Relaxed structures from a DFT study of the C11b MoSi2(110) / CsCl-type RhAl(110) junction

They can include metastable forms and reference structures, such as a clean host or a free molecule. Learned potentials proposed many of the starting structures, and made any amorphous part.

The stack (54 Al, 40 Mo, 54 Rh and 80 Si atoms), relaxed in r2SCAN under constraints:
228
Lattice="8.9852 0 0 -0.5177 15.5591 0 0 0 33" pbc="T T F"
Si 1.089 0.644 6.5
Si 5.582 0.644 6.5
Mo 3.305 1.945 6.5
Mo 7.797 1.945 6.5
Si 1.028 3.246 6.5
Si 5.52 3.246 6.5
Si 3.206 4.534 6.5
Si 7.698 4.534 6.5
Mo 0.929 5.835 6.5
Mo 5.422 5.835 6.5
Si 3.145 7.136 6.5
Si 7.637 7.136 6.5
Si 0.83 8.423 6.5
Si 5.323 8.423 6.5
Mo 3.046 9.724 6.5
Mo 7.538 9.724 6.5
Si 0.769 11.025 6.5
Si 5.262 11.025 6.5
Si 2.947 12.313 6.5
Si 7.44 12.313 6.5
Mo 0.67 13.614 6.5
Mo 5.163 13.614 6.5
Si 2.886 14.915 6.5
Si 7.378 14.915 6.5
Mo 0 0 8.771
Mo 4.493 0 8.771
Si 2.216 1.301 8.771
Si 6.708 1.301 8.771
Si 4.394 2.589 8.771
Si 8.886 2.589 8.771
Mo 2.117 3.89 8.771
Mo 6.609 3.89 8.771
Si -0.16 5.191 8.771
Si 4.333 5.191 8.771
Si 2.018 6.479 8.771
Si 6.511 6.479 8.771
Mo -0.259 7.78 8.771
Mo 4.234 7.78 8.771
Si 1.957 9.081 8.771
Si 6.449 9.081 8.771
Si 4.135 10.368 8.771
Si 8.627 10.368 8.771
Mo 1.858 11.669 8.771
Mo 6.351 11.669 8.771
Si -0.419 12.97 8.771
Si 4.074 12.97 8.771
Si 1.759 14.258 8.771
Si 6.252 14.258 8.771
Si 5.584 0.645 11.05
Mo 3.306 1.942 11.021
Mo 7.8 1.94 11.023
Si 1.025 3.241 11.043
Si 3.208 4.532 11.035
Si 7.697 4.533 11.039
Mo 0.925 5.835 11.015
Mo 5.42 5.839 11.016
Si 3.136 7.139 11.035
Si 7.632 7.136 11.045
Si 5.321 8.429 11.045
Mo 3.041 9.729 11.033
Mo 7.537 9.727 11.032
Mo 0.672 13.608 11.04
Mo 5.163 13.613 11.03
Si 1.098 0.641 11.053
Si 5.513 3.242 11.052
Si 0.829 8.427 11.054
Si 0.767 11.025 11.06
Si 5.26 11.026 11.063
Si 2.947 12.312 11.051
Si 7.446 12.315 11.058
Si 2.883 14.913 11.052
Si 7.381 14.912 11.052
Mo 4.5 0.003 13.292
Si 2.23 1.305 13.331
Si 6.722 1.304 13.299
Si 8.894 2.588 13.306
Mo 2.118 3.892 13.267
Mo 6.599 3.893 13.28
Si 4.32 5.188 13.281
Si 8.803 5.188 13.295
Si 2.005 6.478 13.283
Si 6.507 6.473 13.306
Mo 4.213 7.791 13.283
Mo 8.712 7.793 13.291
Si 1.937 9.077 13.349
Si 6.449 9.073 13.313
Si 4.134 10.369 13.347
Si 8.617 10.373 13.337
Mo 1.863 11.664 13.334
Mo 6.355 11.657 13.309
Si 4.075 12.97 13.308
Si 1.774 14.263 13.345
Si 6.262 14.252 13.318
Mo -0.491 15.545 13.307
Si 4.392 2.587 13.353
Si -0.419 12.978 13.367
Mo 0.922 5.812 15.44
Si 5.625 0.685 15.541
Mo 7.848 1.946 15.478
Si 1.047 3.306 15.542
Mo 5.402 5.848 15.472
Si 3.088 7.074 15.525
Si 5.315 8.374 15.511
Mo 5.129 13.631 15.483
Si 1.081 0.695 15.622
Mo 3.309 1.973 15.571
Si 5.609 3.201 15.61
Si 3.266 4.548 15.569
Si 7.71 4.515 15.648
Si 7.615 7.022 15.606
Si 0.767 8.416 15.638
Mo 3.036 9.698 15.59
Mo 7.516 9.689 15.586
Si 5.315 11.002 15.585
Si 0.713 11.089 15.575
Si 2.996 12.368 15.586
Mo 0.693 13.632 15.585
Si 7.31 14.943 15.579
Si 2.919 14.925 15.656
Si 7.432 12.405 15.763
Rh 4.634 0.107 17.619
Rh 8.685 0.06 17.661
Rh 6.961 3.416 17.74
Rh 2.225 4.271 17.691
Rh 1.728 7.39 17.669
Rh 4.36 11.587 17.683
Al 0.5 2.381 17.848
Al 4.421 2.848 17.821
Al 4.048 6.446 17.826
Rh 5.486 8.886 17.842
Rh 0.581 10.12 17.786
Al -0.102 5.313 17.877
Rh 6.509 6.204 17.934
Al 8.011 8.143 17.898
Al 6.989 10.92 17.916
Al 1.957 12.353 17.884
Al 6.113 13.819 17.884
Al 1.589 15.219 17.88
Rh 8.526 12.857 18.004
Al 3.041 9.485 18.118
Al 7.67 1.664 19.727
Al 4.068 13.114 19.803
Al 2.732 3.071 19.936
Rh 0.272 3.807 19.93
Al 6.813 4.565 19.933
Rh 4.34 5.157 19.915
Al 1.903 5.89 19.85
Al 1.012 8.726 19.936
Al 4.998 10.239 19.944
Al 8.119 14.435 19.936
Al 3.707 0.338 19.972
Rh 1.209 0.982 19.987
Rh 5.268 2.367 20.007
Rh 8.456 6.68 19.992
Al 5.931 7.376 19.956
Rh 3.49 8.012 19.968
Rh 7.5 9.483 19.981
Rh 2.512 10.934 19.983
Al 0.042 11.56 19.987
Rh 6.496 12.298 19.968
Rh 1.62 13.732 19.979
Rh 5.677 15.142 19.968
Al 0.742 2.391 22.038
Rh 7.29 3.106 22.033
Al 4.804 3.796 22.036
Rh 2.314 4.512 22.036
Al -0.144 5.22 22.044
Rh 6.358 5.934 22.039
Al 3.898 6.594 22.034
Rh 1.447 7.341 22.038
Rh 5.459 8.768 22.04
Rh 0.514 10.175 22.048
Rh 4.521 11.607 22.036
Rh -0.424 13.005 22.049
Al 6.091 13.736 22.04
Rh 3.627 14.424 22.043
Rh 8.172 0.281 22.053
Al 5.718 0.978 22.061
Rh 3.223 1.696 22.057
Al 7.944 8.057 22.067
Al 2.989 9.467 22.051
Al 7.001 10.895 22.062
Al 2.063 12.326 22.069
Al 1.143 15.139 22.055
Al 3.688 0.276 24.133
Rh 1.214 0.984 24.133
Al 7.725 1.691 24.133
Rh 5.251 2.398 24.133
Al 2.777 3.105 24.133
Rh 0.303 3.813 24.133
Al 6.814 4.52 24.133
Rh 4.34 5.227 24.133
Al 1.866 5.934 24.133
Rh 8.377 6.642 24.133
Al 5.903 7.349 24.133
Rh 3.429 8.056 24.133
Al 0.955 8.763 24.133
Rh 7.466 9.47 24.133
Al 4.992 10.178 24.133
Rh 2.518 10.885 24.133
Al 0.044 11.592 24.133
Rh 6.555 12.299 24.133
Al 4.081 13.007 24.133
Rh 1.607 13.714 24.133
Al 8.118 14.421 24.133
Rh 5.644 15.128 24.133
Rh 8.181 0.276 26.231
Al 5.707 0.984 26.231
Rh 3.233 1.691 26.231
Al 0.759 2.398 26.231
Rh 7.27 3.105 26.231
Al 4.796 3.813 26.231
Rh 2.322 4.52 26.231
Al -0.152 5.227 26.231
Rh 6.359 5.934 26.231
Al 3.885 6.642 26.231
Rh 1.411 7.349 26.231
Al 7.922 8.056 26.231
Rh 5.448 8.763 26.231
Al 2.974 9.47 26.231
Rh 0.5 10.178 26.231
Al 7.011 10.885 26.231
Rh 4.537 11.592 26.231
Al 2.063 12.299 26.231
Rh -0.411 13.007 26.231
Al 6.1 13.714 26.231
Rh 3.626 14.421 26.231
Al 1.152 15.128 26.231

The stack (54 Al, 40 Mo, 54 Rh and 80 Si atoms), relaxed in r2SCAN under constraints:
228
Lattice="8.9852 0 0 -0.5177 15.5591 0 0 0 33" pbc="T T F"
Si 1.089 0.644 6.5
Si 5.582 0.644 6.5
Mo 3.305 1.945 6.5
Mo 7.797 1.945 6.5
Si 1.028 3.246 6.5
Si 5.52 3.246 6.5
Si 3.206 4.534 6.5
Si 7.698 4.534 6.5
Mo 0.929 5.835 6.5
Mo 5.422 5.835 6.5
Si 3.145 7.136 6.5
Si 7.637 7.136 6.5
Si 0.83 8.423 6.5
Si 5.323 8.423 6.5
Mo 3.046 9.724 6.5
Mo 7.538 9.724 6.5
Si 0.769 11.025 6.5
Si 5.262 11.025 6.5
Si 2.947 12.313 6.5
Si 7.44 12.313 6.5
Mo 0.67 13.614 6.5
Mo 5.163 13.614 6.5
Si 2.886 14.915 6.5
Si 7.378 14.915 6.5
Mo 0 0 8.771
Mo 4.493 0 8.771
Si 2.216 1.301 8.771
Si 6.708 1.301 8.771
Si 4.394 2.589 8.771
Si 8.886 2.589 8.771
Mo 2.117 3.89 8.771
Mo 6.609 3.89 8.771
Si -0.16 5.191 8.771
Si 4.333 5.191 8.771
Si 2.018 6.479 8.771
Si 6.511 6.479 8.771
Mo -0.259 7.78 8.771
Mo 4.234 7.78 8.771
Si 1.957 9.081 8.771
Si 6.449 9.081 8.771
Si 4.135 10.368 8.771
Si 8.627 10.368 8.771
Mo 1.858 11.669 8.771
Mo 6.351 11.669 8.771
Si -0.419 12.97 8.771
Si 4.074 12.97 8.771
Si 1.759 14.258 8.771
Si 6.252 14.258 8.771
Si 5.583 0.647 11.045
Mo 3.305 1.944 11.023
Mo 7.797 1.945 11.021
Si 1.026 3.243 11.045
Si 3.209 4.533 11.038
Si 7.704 4.535 11.046
Mo 0.93 5.832 11.025
Mo 5.423 5.838 11.02
Si 3.141 7.139 11.047
Mo 3.046 9.723 11.031
Mo 7.538 9.724 11.033
Si 2.951 12.309 11.039
Si 7.437 12.31 11.046
Mo 0.669 13.611 11.017
Mo 5.163 13.616 11.024
Si 2.883 14.917 11.034
Si 7.372 14.914 11.045
Si 1.089 0.647 11.052
Si 5.519 3.244 11.052
Si 7.643 7.137 11.055
Si 0.841 8.426 11.068
Si 5.327 8.427 11.056
Si 0.766 11.018 11.051
Si 5.253 11.02 11.061
Mo 4.482 0.01 13.291
Mo 8.974 0.022 13.28
Si 2.206 1.3 13.333
Si 6.713 1.294 13.314
Si 4.402 2.59 13.334
Si 8.878 2.596 13.314
Mo 2.127 3.876 13.289
Mo 6.618 3.867 13.28
Si -0.163 5.194 13.327
Si 4.334 5.188 13.28
Si 2.027 6.484 13.308
Si 6.534 6.47 13.301
Mo -0.24 7.778 13.31
Mo 4.23 7.781 13.295
Si 6.458 9.075 13.33
Si 8.631 10.357 13.325
Mo 1.861 11.67 13.283
Mo 6.337 11.668 13.304
Si 4.068 12.963 13.296
Si 8.546 12.977 13.292
Si 1.753 14.265 13.268
Si 6.257 14.253 13.327
Si 1.961 9.088 13.398
Si 4.122 10.36 13.373
Mo 5.406 5.818 15.421
Mo 0.682 13.633 15.414
Si 5.613 0.573 15.535
Si 1.006 3.3 15.533
Si 3.234 4.596 15.523
Mo 0.928 5.819 15.495
Mo 7.548 9.721 15.531
Si 0.775 11.102 15.538
Mo 5.153 13.615 15.499
Si 2.843 14.864 15.511
Si 1.02 0.677 15.585
Mo 3.306 1.944 15.577
Mo 7.791 1.945 15.577
Si 5.571 3.221 15.594
Si 3.065 7.133 15.615
Si 7.611 7.143 15.631
Si 5.304 8.337 15.557
Mo 3.058 9.749 15.627
Si 5.334 10.95 15.63
Si 7.498 12.297 15.6
Si 2.98 12.357 15.561
Si 7.697 4.628 15.663
Si 7.363 14.817 15.7
Si 0.821 8.441 15.772
Rh 4.57 4.118 17.628
Rh 1.479 15.386 17.624
Rh 4.19 7.231 17.683
Rh 1.907 12.22 17.683
Rh 5.729 1.379 17.801
Rh 0.83 2.569 17.809
Al 2.272 5.123 17.826
Rh 8.35 8 17.751
Rh 6.799 11.443 17.751
Al 4.386 11.867 17.835
Al -0.37 13.356 17.842
Al 3.83 14.658 17.83
Al 8.269 0.596 17.901
Al 7.277 3.351 17.895
Al 6.427 6.168 17.853
Al 5.913 9.104 17.857
Al 0.321 10.278 17.888
Rh 8.795 5.265 17.958
Rh 6.228 14.195 17.999
Al 3.269 1.991 18.102
Al 4.368 5.595 19.83
Al 3.462 8.394 19.814
Al 1.644 13.939 19.837
Al 1.282 1.22 19.925
Al 5.265 2.748 19.928
Al 8.453 6.881 19.949
Rh 6.004 7.652 19.948
Al 7.536 9.75 19.897
Rh 5.047 10.471 19.944
Al 2.533 11.09 19.867
Rh 0.037 11.87 19.925
Rh 4.076 13.262 19.935
Rh 3.757 0.524 19.96
Rh 7.767 1.982 19.974
Rh 2.794 3.445 19.951
Al 0.353 4.068 19.962
Rh 6.801 4.78 19.978
Rh 1.924 6.278 19.961
Rh 1.002 9.051 20.009
Al 6.581 12.615 19.952
Rh 8.211 14.737 19.984
Al 5.693 15.466 19.974
Rh 5.743 1.281 22.036
Al 3.273 1.99 22.035
Rh 0.805 2.683 22.033
Rh 4.814 4.117 22.026
Al 2.365 4.856 22.028
Rh -0.112 5.509 22.045
Al 6.397 6.231 22.039
Rh 3.946 6.951 22.02
Al 1.462 7.65 22.049
Al 5.496 9.057 22.026
Rh 3.037 9.763 22.018
Al 0.546 10.456 22.024
Rh 7.069 11.176 22.045
Al 4.576 11.865 22.03
Rh 2.091 12.574 22.017
Al -0.364 13.285 22.037
Rh 6.129 14.002 22.035
Rh 1.216 15.408 22.025
Al 8.234 0.566 22.059
Al 7.3 3.399 22.057
Rh 7.951 8.337 22.055
Al 3.661 14.684 22.052
Rh 3.731 0.567 24.122
Al 1.257 1.274 24.122
Rh 7.768 1.981 24.122
Al 5.294 2.688 24.122
Rh 2.82 3.396 24.122
Al 0.346 4.103 24.122
Rh 6.857 4.81 24.122
Al 4.383 5.517 24.122
Rh 1.909 6.224 24.122
Al 8.42 6.932 24.122
Rh 5.946 7.639 24.122
Al 3.472 8.346 24.122
Rh 0.998 9.053 24.122
Al 7.509 9.761 24.122
Rh 5.035 10.468 24.122
Al 2.561 11.175 24.122
Rh 0.087 11.882 24.122
Al 6.598 12.59 24.122
Rh 4.124 13.297 24.122
Al 1.65 14.004 24.122
Rh 8.162 14.711 24.122
Al 5.688 15.418 24.122
Al 8.224 0.567 26.219
Rh 5.75 1.274 26.219
Al 3.276 1.981 26.219
Rh 0.802 2.688 26.219
Al 7.313 3.396 26.219
Rh 4.839 4.103 26.219
Al 2.365 4.81 26.219
Rh -0.109 5.517 26.219
Al 6.402 6.224 26.219
Rh 3.928 6.932 26.219
Al 1.454 7.639 26.219
Rh 7.965 8.346 26.219
Al 5.491 9.053 26.219
Rh 3.017 9.761 26.219
Al 0.543 10.468 26.219
Rh 7.054 11.175 26.219
Al 4.58 11.882 26.219
Rh 2.106 12.59 26.219
Al -0.368 13.297 26.219
Rh 6.143 14.004 26.219
Al 3.669 14.711 26.219
Rh 1.195 15.418 26.219

The stack (55 Al, 39 Mo, 55 Rh and 78 Si atoms), relaxed in r2SCAN under constraints:
227
Lattice="8.9852 0 0 -0.5177 15.5591 0 0 0 33" pbc="T T F"
Si 1.089 0.644 6.5
Si 5.582 0.644 6.5
Mo 3.305 1.945 6.5
Mo 7.797 1.945 6.5
Si 1.028 3.246 6.5
Si 5.52 3.246 6.5
Si 3.206 4.534 6.5
Si 7.698 4.534 6.5
Mo 0.929 5.835 6.5
Mo 5.422 5.835 6.5
Si 3.145 7.136 6.5
Si 7.637 7.136 6.5
Si 0.83 8.423 6.5
Si 5.323 8.423 6.5
Mo 3.046 9.724 6.5
Mo 7.538 9.724 6.5
Si 0.769 11.025 6.5
Si 5.262 11.025 6.5
Si 2.947 12.313 6.5
Si 7.44 12.313 6.5
Mo 0.67 13.614 6.5
Mo 5.163 13.614 6.5
Si 2.886 14.915 6.5
Si 7.378 14.915 6.5
Mo 0 0 8.771
Mo 4.493 0 8.771
Si 2.216 1.301 8.771
Si 6.708 1.301 8.771
Si 4.394 2.589 8.771
Si 8.886 2.589 8.771
Mo 2.117 3.89 8.771
Mo 6.609 3.89 8.771
Si -0.16 5.191 8.771
Si 4.333 5.191 8.771
Si 2.018 6.479 8.771
Si 6.511 6.479 8.771
Mo -0.259 7.78 8.771
Mo 4.234 7.78 8.771
Si 1.957 9.081 8.771
Si 6.449 9.081 8.771
Si 4.135 10.368 8.771
Si 8.627 10.368 8.771
Mo 1.858 11.669 8.771
Mo 6.351 11.669 8.771
Si -0.419 12.97 8.771
Si 4.074 12.97 8.771
Si 1.759 14.258 8.771
Si 6.252 14.258 8.771
Si 1.087 0.644 11.045
Si 5.572 0.648 11.043
Mo 7.795 1.949 11.026
Mo 3.298 1.951 11.025
Mo 0.937 5.832 11.028
Mo 5.434 5.838 11.029
Si 5.347 8.436 11.043
Mo 3.051 9.73 11.014
Mo 7.545 9.718 11.022
Si 0.764 11.012 11.038
Si 2.949 12.31 11.046
Mo 0.664 13.605 11.028
Mo 5.149 13.618 11.013
Si 2.869 14.912 11.039
Si 7.368 14.909 11.045
Si 1.029 3.248 11.057
Si 5.522 3.253 11.056
Si 3.214 4.542 11.053
Si 7.707 4.542 11.053
Si 3.153 7.143 11.066
Si 7.65 7.14 11.059
Si 0.855 8.423 11.059
Si 5.255 11.019 11.053
Si 7.428 12.305 11.067
Mo 4.444 0.023 13.271
Mo 8.958 0.014 13.278
Si 2.182 1.304 13.34
Si 6.695 1.292 13.294
Si 4.392 2.603 13.316
Si 8.882 2.586 13.324
Mo 2.129 3.894 13.317
Mo 6.625 3.88 13.304
Si -0.136 5.185 13.339
Si 4.358 5.212 13.328
Si 2.081 6.5 13.346
Si 6.533 6.516 13.324
Mo -0.184 7.762 13.299
Mo 4.259 7.786 13.251
Si 4.145 10.357 13.309
Si 8.615 10.355 13.305
Mo 1.847 11.656 13.296
Mo 6.335 11.674 13.265
Si 4.053 12.931 13.328
Si 8.509 12.955 13.324
Si 6.2 14.245 13.279
Si 1.728 14.253 13.31
Si 2.031 9.107 13.383
Si 6.437 9.102 13.388
Si 7.317 14.774 15.442
Si 5.511 0.63 15.464
Mo 3.286 1.978 15.539
Mo 1.014 5.848 15.54
Mo 5.48 5.832 15.512
Si 7.721 7.061 15.489
Mo 7.643 9.657 15.536
Si 0.635 11.141 15.522
Si 2.92 12.341 15.531
Mo 0.592 13.591 15.469
Mo 5.053 13.675 15.486
Mo 7.755 1.866 15.558
Si 5.574 3.228 15.562
Si 0.969 3.31 15.563
Si 3.311 4.567 15.566
Si 3.293 7.686 15.615
Si 0.907 8.426 15.582
Si 2.747 14.913 15.618
Si 1.033 0.582 15.675
Si 7.737 4.562 15.73
Si 7.204 12.188 15.724
Rh 3.601 6.31 17.565
Al 4.432 11.344 17.617
Rh 0.843 2.095 17.702
Al 5.28 8.528 17.72
Rh 2.82 9.11 17.696
Rh 1.894 11.923 17.651
Rh 5.763 0.794 17.839
Rh 4.67 3.581 17.766
Rh 7.685 7.81 17.783
Al 8.236 0.042 17.865
Al 7.233 2.907 17.903
Al 2.154 4.252 17.865
Al 1.229 7.077 17.903
Al 0.324 9.902 17.854
Rh 6.838 10.65 17.873
Al -0.411 12.81 17.886
Rh 6.178 13.473 17.94
Al 3.717 14.111 17.872
Rh 1.306 14.86 17.874
Al 3.278 1.383 18.025
Rh 8.712 4.968 17.989
Al 6.266 5.662 17.952
Al 3.326 7.8 19.824
Al 2.432 10.611 19.842
Al 1.205 0.702 19.935
Al 5.213 2.164 19.925
Al 0.247 3.535 19.948
Al 4.244 4.998 19.897
Rh 5.779 7.099 19.941
Rh 0.839 8.51 19.931
Al 7.338 9.226 19.917
Rh 4.874 9.913 19.911
Rh 3.992 12.695 19.916
Al 1.566 13.41 19.908
Al 5.635 14.863 19.929
Rh 7.723 1.444 19.953
Rh 2.712 2.862 19.955
Rh 6.714 4.254 19.98
Rh 1.802 5.689 19.973
Al 8.266 6.416 19.951
Rh -0.036 11.332 19.962
Al 6.478 12.045 19.957
Rh 8.105 14.181 19.994
Rh 3.186 15.551 19.982
Rh 5.667 0.727 22.029
Rh 0.711 2.142 22.035
Rh 4.725 3.558 22.027
Rh 8.76 4.976 22.031
Al 6.278 5.693 22.049
Rh 3.816 6.397 22.022
Al 1.341 7.101 22.044
Rh 7.847 7.81 22.037
Al 5.357 8.519 22.027
Rh 2.887 9.207 22.004
Al 0.426 9.922 22.043
Rh 6.931 10.623 22.034
Al 4.457 11.315 22.03
Rh 1.995 12.026 22.031
Rh 6.028 13.449 22.037
Al 3.575 14.13 22.047
Rh 1.121 14.868 22.036
Al 8.137 0.018 22.057
Al 3.188 1.431 22.05
Al 7.211 2.844 22.058
Al 2.259 4.273 22.059
Al 8.515 12.747 22.052
Rh 3.626 0.019 24.125
Al 1.152 0.726 24.125
Rh 7.663 1.434 24.125
Al 5.189 2.141 24.125
Rh 2.715 2.848 24.125
Al 0.241 3.555 24.125
Rh 6.752 4.262 24.125
Al 4.278 4.97 24.125
Rh 1.804 5.677 24.125
Al 8.315 6.384 24.125
Rh 5.841 7.091 24.125
Al 3.367 7.799 24.125
Rh 0.893 8.506 24.125
Al 7.404 9.213 24.125
Rh 4.93 9.92 24.125
Al 2.456 10.628 24.125
Rh -0.018 11.335 24.125
Al 6.493 12.042 24.125
Rh 4.019 12.749 24.125
Al 1.545 13.456 24.125
Rh 8.056 14.164 24.125
Al 5.582 14.871 24.125
Al 8.118 0.019 26.223
Rh 5.644 0.726 26.223
Al 3.17 1.434 26.223
Rh 0.696 2.141 26.223
Al 7.207 2.848 26.223
Rh 4.733 3.555 26.223
Al 2.259 4.262 26.223
Rh 8.771 4.97 26.223
Al 6.296 5.677 26.223
Rh 3.822 6.384 26.223
Al 1.348 7.091 26.223
Rh 7.86 7.799 26.223
Al 5.386 8.506 26.223
Rh 2.911 9.213 26.223
Al 0.437 9.92 26.223
Rh 6.949 10.628 26.223
Al 4.475 11.335 26.223
Rh 2.001 12.042 26.223
Al 8.512 12.749 26.223
Rh 6.038 13.456 26.223
Al 3.564 14.164 26.223
Rh 1.09 14.871 26.223

One of the parted halves (40 Mo and 80 Si atoms), relaxed in r2SCAN with the first 48 atoms held:
120
Lattice="8.9852 0 0 -0.5177 15.5591 0 0 0 33" pbc="T T F"
Si 1.089 0.644 6.5
Si 5.582 0.644 6.5
Mo 3.305 1.945 6.5
Mo 7.797 1.945 6.5
Si 1.028 3.246 6.5
Si 5.52 3.246 6.5
Si 3.206 4.534 6.5
Si 7.698 4.534 6.5
Mo 0.929 5.835 6.5
Mo 5.422 5.835 6.5
Si 3.145 7.136 6.5
Si 7.637 7.136 6.5
Si 0.83 8.423 6.5
Si 5.323 8.423 6.5
Mo 3.046 9.724 6.5
Mo 7.538 9.724 6.5
Si 0.769 11.025 6.5
Si 5.262 11.025 6.5
Si 2.947 12.313 6.5
Si 7.44 12.313 6.5
Mo 0.67 13.614 6.5
Mo 5.163 13.614 6.5
Si 2.886 14.915 6.5
Si 7.378 14.915 6.5
Mo 0 0 8.771
Mo 4.493 0 8.771
Si 2.216 1.301 8.771
Si 6.708 1.301 8.771
Si 4.394 2.589 8.771
Si 8.886 2.589 8.771
Mo 2.117 3.89 8.771
Mo 6.609 3.89 8.771
Si -0.16 5.191 8.771
Si 4.333 5.191 8.771
Si 2.018 6.479 8.771
Si 6.511 6.479 8.771
Mo -0.259 7.78 8.771
Mo 4.234 7.78 8.771
Si 1.957 9.081 8.771
Si 6.449 9.081 8.771
Si 4.135 10.368 8.771
Si 8.627 10.368 8.771
Mo 1.858 11.669 8.771
Mo 6.351 11.669 8.771
Si -0.419 12.97 8.771
Si 4.074 12.97 8.771
Si 1.759 14.258 8.771
Si 6.252 14.258 8.771
Si 1.095 0.646 11.045
Si 5.588 0.646 11.045
Mo 3.305 1.945 11.031
Mo 7.798 1.945 11.031
Si 1.022 3.243 11.045
Si 5.514 3.243 11.045
Si 3.212 4.536 11.045
Si 7.704 4.536 11.045
Mo 0.929 5.834 11.031
Mo 5.421 5.835 11.031
Si 3.139 7.133 11.045
Si 7.631 7.133 11.045
Si 0.836 8.426 11.045
Si 5.329 8.426 11.045
Mo 3.046 9.724 11.031
Mo 7.539 9.724 11.031
Si 0.763 11.022 11.045
Si 5.256 11.022 11.045
Si 2.953 12.316 11.045
Si 7.446 12.316 11.045
Mo 0.67 13.614 11.031
Mo 5.163 13.614 11.031
Si 2.88 14.912 11.045
Si 7.373 14.912 11.045
Mo 0 -0.001 13.287
Mo 4.493 -0.001 13.286
Si 2.219 1.302 13.332
Si 6.712 1.302 13.332
Si 4.39 2.586 13.331
Si 8.883 2.587 13.332
Mo 2.117 3.889 13.288
Mo 6.609 3.889 13.286
Si -0.157 5.192 13.331
Si 4.336 5.192 13.332
Si 2.015 6.476 13.332
Si 6.507 6.476 13.332
Mo -0.259 7.779 13.287
Mo 4.234 7.779 13.288
Si 1.961 9.082 13.332
Si 6.453 9.082 13.332
Si 4.132 10.366 13.332
Si 8.624 10.366 13.331
Mo 1.858 11.669 13.286
Mo 6.351 11.669 13.287
Si -0.415 12.971 13.332
Si 4.077 12.971 13.331
Si 1.756 14.256 13.331
Si 6.249 14.256 13.332
Mo 3.306 1.942 15.495
Mo 7.796 1.946 15.495
Mo 0.929 5.835 15.495
Mo 5.422 5.833 15.495
Mo 3.046 9.725 15.495
Mo 7.539 9.723 15.495
Mo 0.671 13.612 15.495
Mo 5.163 13.614 15.495
Si 1.059 0.638 15.581
Si 5.553 0.638 15.578
Si 1.057 3.251 15.581
Si 5.549 3.251 15.578
Si 3.176 4.527 15.581
Si 7.669 4.528 15.578
Si 3.174 7.141 15.581
Si 7.666 7.141 15.578
Si 0.802 8.417 15.579
Si 5.293 8.417 15.581
Si 0.798 11.03 15.578
Si 5.292 11.03 15.58
Si 2.919 12.308 15.577
Si 7.41 12.308 15.58
Si 2.915 14.919 15.578
Si 7.408 14.92 15.581

One of the parted halves (55 Al and 55 Rh atoms), relaxed in r2SCAN with the first 44 atoms held:
110
Lattice="8.9852 0 0 -0.5177 15.5591 0 0 0 33" pbc="T T F"
Al 2.75 0.178 24.195
Rh 0.276 0.885 24.195
Al 6.787 1.592 24.195
Rh 4.313 2.299 24.195
Al 1.839 3.007 24.195
Rh 8.35 3.714 24.195
Al 5.876 4.421 24.195
Rh 3.402 5.128 24.195
Al 0.928 5.836 24.195
Rh 7.439 6.543 24.195
Al 4.965 7.25 24.195
Rh 2.491 7.957 24.195
Al 0.017 8.664 24.195
Rh 6.528 9.372 24.195
Al 4.054 10.079 24.195
Rh 1.58 10.786 24.195
Al 8.091 11.493 24.195
Rh 5.617 12.201 24.195
Al 3.143 12.908 24.195
Rh 0.669 13.615 24.195
Al 7.181 14.322 24.195
Rh 4.706 15.03 24.195
Rh 7.243 0.178 26.292
Al 4.769 0.885 26.292
Rh 2.295 1.592 26.292
Al 8.806 2.299 26.292
Rh 6.332 3.007 26.292
Al 3.858 3.714 26.292
Rh 1.384 4.421 26.292
Al 7.895 5.128 26.292
Rh 5.421 5.836 26.292
Al 2.947 6.543 26.292
Rh 0.473 7.25 26.292
Al 6.984 7.957 26.292
Rh 4.51 8.664 26.292
Al 2.036 9.372 26.292
Rh 8.547 10.079 26.292
Al 6.073 10.786 26.292
Rh 3.599 11.493 26.292
Al 1.125 12.201 26.292
Rh 7.636 12.908 26.292
Al 5.162 13.615 26.292
Rh 2.688 14.322 26.292
Al 0.214 15.03 26.292
Al 4.77 0.886 17.849
Al 8.807 2.3 17.849
Al 3.859 3.715 17.849
Al 7.896 5.129 17.849
Al 2.948 6.543 17.849
Al 6.985 7.958 17.849
Al 2.037 9.372 17.849
Al 6.074 10.786 17.849
Al 1.126 12.201 17.849
Al 5.163 13.616 17.849
Al 0.215 15.03 17.849
Rh 7.243 0.178 18.007
Rh 2.295 1.593 18.007
Rh 6.333 3.007 18.006
Rh 1.385 4.422 18.006
Rh 5.422 5.836 18.006
Rh 0.474 7.25 18.006
Rh 4.511 8.665 18.006
Rh 8.548 10.079 18.006
Rh 3.6 11.494 18.007
Rh 7.637 12.908 18.007
Rh 2.689 14.323 18.007
Al 2.751 0.178 19.985
Rh 0.277 0.885 20.048
Al 6.788 1.593 19.985
Rh 4.314 2.3 20.048
Al 1.84 3.007 19.985
Rh 8.351 3.714 20.048
Al 5.877 4.422 19.985
Rh 3.403 5.129 20.048
Al 0.929 5.836 19.985
Rh 7.44 6.543 20.048
Al 4.967 7.25 19.985
Rh 2.492 7.957 20.048
Al 0.018 8.665 19.985
Rh 6.53 9.372 20.048
Al 4.056 10.079 19.985
Rh 1.581 10.786 20.048
Al 8.093 11.494 19.985
Rh 5.618 12.201 20.048
Al 3.144 12.908 19.985
Rh 0.67 13.616 20.048
Al 7.181 14.323 19.985
Rh 4.707 15.03 20.049
Rh 7.243 0.178 22.11
Al 4.769 0.885 22.104
Rh 2.295 1.592 22.11
Al 8.806 2.3 22.104
Rh 6.332 3.007 22.11
Al 3.858 3.714 22.105
Rh 1.384 4.421 22.11
Al 7.895 5.129 22.105
Rh 5.421 5.836 22.11
Al 2.947 6.543 22.105
Rh 0.473 7.25 22.11
Al 6.984 7.957 22.105
Rh 4.511 8.664 22.11
Al 2.036 9.372 22.104
Rh 8.548 10.079 22.11
Al 6.074 10.786 22.104
Rh 3.6 11.494 22.11
Al 1.125 12.201 22.104
Rh 7.636 12.908 22.11
Al 5.162 13.615 22.104
Rh 2.688 14.323 22.11
Al 0.214 15.03 22.104
